Relaxed structures: P63mc CdS(11-20) on I41/a NbO2(101)

2 cells of CdS(11-20) on 1 of NbO2(101), with [1-101] along [1-1-1]; the film is strained by +3.9% and +1.2% in the plane and −2.7% along its normal. The learned potential PET-MAD placed the film on the substrate, for up to three pairs of terminations. DFT then relaxed up to 6 Å on each side of the interface, with the rest of the substrate held and the rest of the film rigid, and the same atoms of each slab alone.

The interface (36 Cd, 80 Nb, 160 O and 36 S atoms), relaxed in r2SCAN+rVV10:
312
Lattice="10.1292 0 0 0.8843 10.0905 0 0 0 60.48" pbc="T T F"
O 0.945 3.192 7.902
O 6.449 8.143 7.889
O 0.707 0.341 8.588
O 8.221 3.201 8.601
O 6.202 5.37 8.602
O 3.575 8.197 8.593
Nb 9.631 1.875 8.845
Nb 5.019 6.898 8.856
Nb 7.592 9.232 8.873
Nb 2.046 4.196 8.98
O 8.15 0.494 9.069
O 3.502 5.513 9.132
O 5.434 2.696 9.386
O 0.814 7.722 9.397
Nb 2.175 8.957 9.636
Nb 6.799 3.905 9.672
O 5.3 0.012 9.824
O 2.734 2.771 10.023
O 0.689 5.025 10.015
O 8.258 7.812 9.981
Nb 4.08 1.415 10.314
Nb 9.589 6.466 10.371
O 10.158 2.322 10.67
O 5.5 7.425 10.686
O 2.607 0.036 10.771
O 8.084 5.115 10.807
Nb 8.606 1.06 11.19
Nb 4.17 5.978 11.225
O 7.345 2.478 11.337
O 5.445 4.578 11.362
O 2.685 7.568 11.392
Nb 6.912 8.744 11.362
O 0.847 9.588 11.388
Nb 1.379 3.599 11.571
O 4.713 1.985 12.054
O 2.693 4.846 12.23
O 10.166 7.028 12.158
O 8.248 9.829 12.259
Nb 3.315 0.556 12.62
Nb 8.628 5.79 12.656
O 7.304 7.232 12.737
Nb 1.504 8.328 12.68
O 1.918 2.036 12.818
O 9.994 4.245 12.823
O 5.497 9.2 12.803
Nb 6.033 3.199 12.982
O 9.201 1.437 13.226
O 4.568 6.529 13.224
O 7.375 4.428 13.587
O 2.743 9.465 13.615
Nb 0.404 2.698 13.943
O 6.58 1.626 14.098
O 4.508 3.902 14.086
O 1.836 6.772 14.135
O 10.12 8.787 14.127
Nb 5.82 7.66 14.225
Nb 7.889 0.067 14.282
Nb 3.074 5.314 14.307
O 3.705 1.07 14.704
O 9.217 6.12 14.689
O 1.722 3.896 14.946
O 7.258 8.969 14.853
Nb 5.049 2.305 15.298
O 0.944 1.349 15.503
O 9.223 3.36 15.509
O 6.584 6.261 15.453
O 4.504 8.53 15.468
Nb 10.45 7.254 15.626
Nb 7.875 4.716 15.679
Nb 3.074 9.978 15.658
O 8.46 0.784 16.073
O 3.8 5.794 16.192
O 1.748 8.569 16.208
O 6.332 3.488 16.328
Nb 2.473 4.385 16.743
Nb 7.802 9.646 16.722
Nb 5.226 7.109 16.775
O 5.57 0.912 16.892
O 3.719 2.924 16.897
O 1.044 5.833 16.933
O 9.092 8.101 16.948
Nb 9.743 1.967 17.102
O 2.941 0.376 17.455
O 8.418 5.394 17.548
O 0.958 3.202 17.696
O 6.459 8.243 17.712
Nb 6.903 4.206 18.118
Nb 2.474 9.048 18.093
Nb 9.857 6.703 18.175
O 0.154 0.371 18.314
O 8.212 2.647 18.303
O 5.557 5.575 18.273
O 3.711 7.591 18.266
Nb 4.259 1.575 18.457
O 2.804 4.898 18.785
O 8.302 9.935 18.813
O 5.606 2.808 19.071
O 0.975 7.845 19.099
Nb 8.764 1.077 19.428
O 4.812 0.005 19.582
O 2.74 2.281 19.57
O 10.197 5.152 19.619
O 8.351 7.167 19.611
Nb 4.051 6.039 19.709
Nb 1.305 3.694 19.791
Nb 7.005 8.537 19.766
O 7.448 4.499 20.173
O 2.821 9.54 20.188
O 5.49 7.348 20.337
O 10.082 2.276 20.43
Nb 3.281 0.685 20.782
O 4.816 4.641 20.937
O 7.454 1.74 20.993
O 2.735 6.909 20.952
O 10.188 9.819 20.987
Nb 8.682 5.633 21.11
Nb 1.305 8.357 21.142
Nb 6.106 3.096 21.163
O 7.576 9.254 21.557
O 2.031 4.173 21.677
O 10.108 6.948 21.692
O 4.563 1.868 21.812
Nb 0.705 2.764 22.227
Nb 6.033 8.026 22.206
Nb 3.457 5.489 22.259
O 1.951 1.303 22.381
O 9.404 4.213 22.417
O 7.324 6.481 22.432
O 4.685 9.382 22.376
Nb 7.974 0.347 22.586
O 2.057 8.846 22.939
O 6.649 3.773 23.032
O 9.318 1.582 23.181
O 4.691 6.623 23.196
Nb 5.134 2.585 23.602
Nb 0.705 7.428 23.577
Nb 8.088 5.082 23.66
O 1.942 5.97 23.75
O 6.443 1.026 23.787
O 3.788 3.955 23.757
O 9.399 8.841 23.799
Nb 3.375 10.045 23.941
O 1.035 3.277 24.269
O 6.533 8.314 24.297
O 3.837 1.187 24.555
O 9.335 6.224 24.583
Nb 7.88 9.547 24.912
O 0.971 0.661 25.054
O 8.428 3.531 25.103
O 6.582 5.546 25.095
O 3.927 8.475 25.066
Nb 2.282 4.419 25.193
Nb 9.666 2.074 25.275
Nb 5.236 6.916 25.25
O 5.68 2.879 25.657
O 1.052 7.92 25.672
O 3.721 5.728 25.821
O 8.314 0.655 25.914
Nb 2.396 9.155 26.267
O 3.047 3.021 26.421
O 0.966 5.289 26.436
O 5.685 0.119 26.477
O 8.42 8.198 26.472
Nb 4.337 1.476 26.647
Nb 6.913 4.013 26.594
Nb 9.666 6.737 26.626
O 5.808 7.634 27.041
O 0.262 2.553 27.161
O 8.34 5.328 27.176
O 2.794 0.247 27.296
Nb 9.065 1.144 27.711
Nb 1.689 3.868 27.743
Nb 4.264 6.405 27.69
O 7.636 2.592 27.901
O 5.555 4.86 27.916
O 2.917 7.762 27.86
O 1.066 9.773 27.865
Nb 7.09 8.817 28.07
O 10.417 7.226 28.423
O 4.881 2.153 28.516
O 2.922 5.002 28.68
O 8.434 10.052 28.665
Nb 3.365 0.965 29.087
Nb 6.319 3.462 29.144
Nb 9.066 5.807 29.062
O 2.02 2.334 29.242
O 10.303 4.35 29.234
O 7.631 7.22 29.283
O 5.559 9.496 29.271
Nb 1.606 8.424 29.425
O 9.404 1.672 29.751
O 4.786 6.701 29.795
O 2.931 9.69 30.019
O 7.585 4.584 30.083
Nb 6.125 7.934 30.427
O 4.826 3.96 30.488
O 2.191 6.876 30.54
O 6.605 1.958 30.648
O 10.245 9.127 30.591
Nb 0.518 2.809 30.7
Nb 7.91 0.481 30.771
Nb 3.474 5.332 30.775
O 3.807 1.307 31.194
O 9.435 6.28 31.173
O 1.963 4.103 31.303
O 7.446 9.157 31.395
Nb 0.67 7.532 31.733
O 1.103 1.509 31.985
Nb 5.09 2.551 31.956
O 9.411 3.528 31.962
O 6.65 6.583 32.043
O 4.755 8.547 32.001
Nb 3.446 9.964 32.049
Nb 7.959 5.104 32.069
O 8.659 1.033 32.603
O 4.072 6.011 32.596
O 6.497 3.765 32.762
O 1.921 8.706 32.803
O 5.891 1.116 33.158
Nb 2.645 4.59 33.176
Nb 8.12 9.711 33.197
O 1.31 6.117 33.285
O 9.442 8.232 33.344
O 3.852 3.171 33.623
Nb 5.353 7.178 33.621
Nb 9.925 2.117 33.705
O 3.222 0.566 33.801
O 8.722 5.651 33.877
O 1.139 3.433 33.989
O 6.673 8.504 34.004
Nb 7.262 4.354 34.474
Nb 10.168 6.862 34.48
Nb 2.656 9.362 34.484
Nb 4.694 1.694 34.597
O 0.551 0.801 34.823
O 6.072 5.882 34.821
O 4.123 8.081 34.835
O 8.748 3.049 34.889
O 5.916 2.981 35.281
O 1.232 8.086 35.346
S 7.423 0.105 35.987
S 2.848 5.166 36.012
Cd 0.617 3.946 36.272
Cd 6.09 8.925 36.289
S 9.294 6.137 36.721
S 3.698 0.998 36.757
Cd 4.497 3.621 36.953
Cd 10.008 8.723 37.03
Cd 7.797 1.589 38.059
Cd 3.157 6.636 38.078
S 10.188 2.58 38.297
S 5.574 7.581 38.32
Cd 7.402 5.855 38.448
Cd 1.859 0.838 38.529
S 6.312 3.581 38.597
S 1.708 8.638 38.661
S 7.466 0.131 40.232
S 2.843 5.17 40.242
Cd 0.504 4.102 40.35
Cd 6.014 9.143 40.346
S 8.961 6.047 40.434
S 3.478 1.014 40.463
Cd 4.558 3.308 40.476
Cd 10.045 8.338 40.491
Cd 1.873 0.709 42.388
Cd 7.881 1.575 42.388
S 10.24 2.592 42.389
S 6.169 3.5 42.388
Cd 7.379 5.754 42.388
Cd 3.259 6.62 42.388
S 5.617 7.637 42.389
S 1.547 8.545 42.388
S 7.487 0.069 44.407
S 3.416 0.977 44.406
Cd 4.626 3.232 44.406
Cd 0.505 4.097 44.406
S 2.864 5.114 44.407
S 8.923 6.023 44.406
Cd 10.133 8.277 44.406
Cd 6.012 9.142 44.406
Cd 1.873 0.709 46.424
Cd 7.881 1.575 46.424
S 10.24 2.592 46.425
S 6.169 3.5 46.424
Cd 7.379 5.754 46.424
Cd 3.259 6.62 46.424
S 5.617 7.637 46.425
S 1.547 8.545 46.424
Cd 4.595 3.259 48.389
Cd 0.491 4.14 48.388
Cd 10.102 8.304 48.389
Cd 5.998 9.185 48.388
S 7.473 0.097 48.46
S 3.39 0.998 48.453
S 2.851 5.142 48.46
S 8.897 6.043 48.453
S 10.234 2.638 50.434
S 6.129 3.519 50.431
S 5.611 7.683 50.434
S 1.507 8.565 50.431
Cd 1.843 0.732 50.523
Cd 7.878 1.622 50.525
Cd 7.35 5.777 50.523
Cd 3.256 6.667 50.525
Cd 4.132 3.203 51.942
Cd 0.593 4.604 51.94
Cd 9.639 8.248 51.942
Cd 6.1 9.649 51.94
S 7.51 0.186 52.551
S 3.302 0.973 52.551
S 2.888 5.231 52.551
S 8.809 6.019 52.551

The strained slab of P63mc CdS(11-20) alone (36 Cd and 36 S atoms), relaxed in r2SCAN+rVV10:
72
Lattice="10.1292 0 0 0.8843 10.0905 0 0 0 30.24" pbc="T T F"
S 7.547 0.151 6.975
S 3.341 0.936 6.975
S 2.924 5.196 6.975
S 8.848 5.981 6.975
Cd 4.167 3.168 7.584
Cd 0.63 4.569 7.59
Cd 9.673 8.213 7.584
Cd 6.137 9.615 7.59
Cd 1.881 0.692 9.001
Cd 7.918 1.584 9.003
Cd 7.388 5.737 9.001
Cd 3.296 6.629 9.003
S 10.273 2.6 9.093
S 6.167 3.48 9.096
S 5.65 7.646 9.093
S 1.545 8.525 9.096
S 7.512 0.056 11.066
S 3.429 0.955 11.073
Cd 4.633 3.217 11.136
Cd 0.531 4.097 11.142
S 2.889 5.101 11.066
S 8.936 6 11.073
Cd 10.14 8.262 11.136
Cd 6.037 9.142 11.142
Cd 1.912 0.665 13.101
Cd 7.92 1.53 13.102
S 10.279 2.547 13.103
S 6.209 3.456 13.101
Cd 7.418 5.71 13.101
Cd 3.298 6.576 13.102
S 5.657 7.593 13.103
S 1.586 8.501 13.101
S 7.526 0.025 15.121
S 3.455 0.933 15.119
Cd 4.665 3.188 15.119
Cd 0.545 4.053 15.12
S 2.903 5.07 15.121
S 8.962 5.978 15.119
Cd 10.172 8.233 15.119
Cd 6.051 9.098 15.12
Cd 1.912 0.665 17.137
Cd 7.92 1.53 17.138
S 10.279 2.547 17.139
S 6.209 3.456 17.137
Cd 7.418 5.71 17.137
Cd 3.298 6.576 17.138
S 5.657 7.593 17.139
S 1.586 8.501 17.137
Cd 4.634 3.215 19.103
Cd 0.53 4.096 19.102
Cd 10.141 8.26 19.103
Cd 6.037 9.141 19.102
S 7.512 0.052 19.174
S 3.429 0.954 19.167
S 2.89 5.098 19.174
S 8.936 5.999 19.167
S 10.273 2.593 21.148
S 6.168 3.475 21.145
S 5.651 7.639 21.148
S 1.546 8.52 21.145
Cd 1.882 0.687 21.237
Cd 7.917 1.578 21.239
Cd 7.389 5.733 21.237
Cd 3.295 6.623 21.239
Cd 4.171 3.159 22.656
Cd 0.633 4.559 22.653
Cd 9.678 8.204 22.656
Cd 6.139 9.605 22.653
S 7.549 0.142 23.265
S 3.342 0.929 23.265
S 2.927 5.187 23.265
S 8.848 5.974 23.265
